Relaxed crystal structures

TlCaF5 (C2/c), relaxed in r2SCAN+rVV10:
{"group": "C2/c", "cell": {"a": 9.429, "b": 6.876, "c": 8.074, "beta": 114.75}, "sites": [["Ca", "4e", 0, 0.5357, 0.25], ["Tl", "4a", 0, 0, 0], ["F", "4e", 0, 0.8736, 0.25], ["F", "8f", 1.0143, 0.6878, 0.9652], ["F", "8f", 0.7567, -0.0308, 0.8684]]}

TlBaF5 (P212121), relaxed in r2SCAN+rVV10:
{"group": "P2_12_12_1", "cell": {"a": 15.441, "b": 5.705, "c": 4.605}, "sites": [["Ba", "4a", 0.055, 0.7492, 0.4839], ["Tl", "4a", 0.1851, 0.2542, 0.8168], ["F", "4a", 0.29, 0.0377, 0.0033], ["F", "4a", 0.0957, 0.5124, -0.0123], ["F", "4a", 0.0607, 0.2483, 0.5299], ["F", "4a", 0.2102, 0.4957, 0.4475], ["F", "4a", 0.0975, 0.9964, 0.0003]]}

TlBaF5 (Pnma), relaxed in r2SCAN+rVV10:
{"group": "Pnma", "cell": {"a": 15.429, "b": 5.715, "c": 4.611}, "sites": [["Ba", "4c", 0.0551, 0.75, 0.2343], ["Tl", "4c", 0.1849, 0.25, 0.5669], ["F", "4c", 0.0607, 0.25, 0.2799], ["F", "8d", 0.0965, 0.508, 0.7437], ["F", "8d", 0.2903, 0.017, 0.7248]]}

TlTiF5 (Pnma), relaxed in r2SCAN+rVV10:
{"group": "Pnma", "cell": {"a": 11.083, "b": 5.43, "c": 7.318}, "sites": [["Tl", "4c", 0.1976, 0.25, 0.6674], ["Ti", "4c", 0.0511, 0.25, 0.1814], ["F", "4a", 0, 0, 0], ["F", "8d", 0.0985, 0.0071, 0.3337], ["F", "4c", 0.8917, 0.25, 0.2469], ["F", "4c", 0.1918, 0.25, 0.0457]]}

CsTiF5 (Pnma), relaxed in r2SCAN+rVV10:
{"group": "Pnma", "cell": {"a": 10.69, "b": 5.662, "c": 7.891}, "sites": [["Cs", "4c", 0.1892, 0.25, 0.6466], ["Ti", "4c", 0.0443, 0.25, 0.1663], ["F", "4a", 0, 0, 0], ["F", "8d", 0.0828, 0.0181, 0.3155], ["F", "4c", 0.8756, 0.25, 0.2075], ["F", "4c", 0.1934, 0.25, 0.0519]]}

TlBaF5 (Pmn21), relaxed in r2SCAN+rVV10:
{"group": "Pmn2_1", "cell": {"a": 5.7, "b": 7.731, "c": 4.629}, "sites": [["Ba", "2a", 0, 0.8878, 0.984], ["Tl", "2a", 0, 0.3696, 0.8184], ["F", "2a", 0, 0.1238, 0.5305], ["F", "4b", 0.2583, 0.192, 0.9927], ["F", "4b", 0.2338, 0.5795, 0.9745]]}

TlBaF5 (Pbcm), relaxed in r2SCAN+rVV10:
{"group": "Pbcm", "cell": {"a": 4.719, "b": 8.058, "c": 11.537}, "sites": [["Ba", "4c", 0.1285, 0.25, 0], ["Tl", "4d", 0.4742, 0.4769, 0.25], ["F", "4d", 0.2851, 0.2108, 0.25], ["F", "8e", 0.6443, 0.3746, 0.0949], ["F", "8e", 0.1457, 0.5317, 0.1268]]}

TlBaF5 (Pnma), relaxed in r2SCAN+rVV10:
{"group": "Pnma", "cell": {"a": 9.12, "b": 5.74, "c": 7.756}, "sites": [["Tl", "4c", 0.033, 0.25, 0.1537], ["Ba", "4c", 0.1701, 0.25, 0.6374], ["F", "4c", 0.3264, 0.25, 0.1798], ["F", "8d", 0.088, 0.519, 0.331], ["F", "8d", 0.1325, 0.0111, 0.9586]]}

TlBaF5 (C2/c), relaxed in r2SCAN+rVV10:
{"group": "C2/c", "cell": {"a": 4.484, "b": 15.903, "c": 5.713, "beta": 91.75}, "sites": [["Tl", "4e", 0, 0.0755, 0.25], ["Ba", "4e", 0, 0.3301, 0.25], ["F", "4e", 0, 0.6249, 0.25], ["F", "8f", 0.0093, 0.1841, 0.0064], ["F", "8f", 0.2348, 0.0313, 0.5942]]}
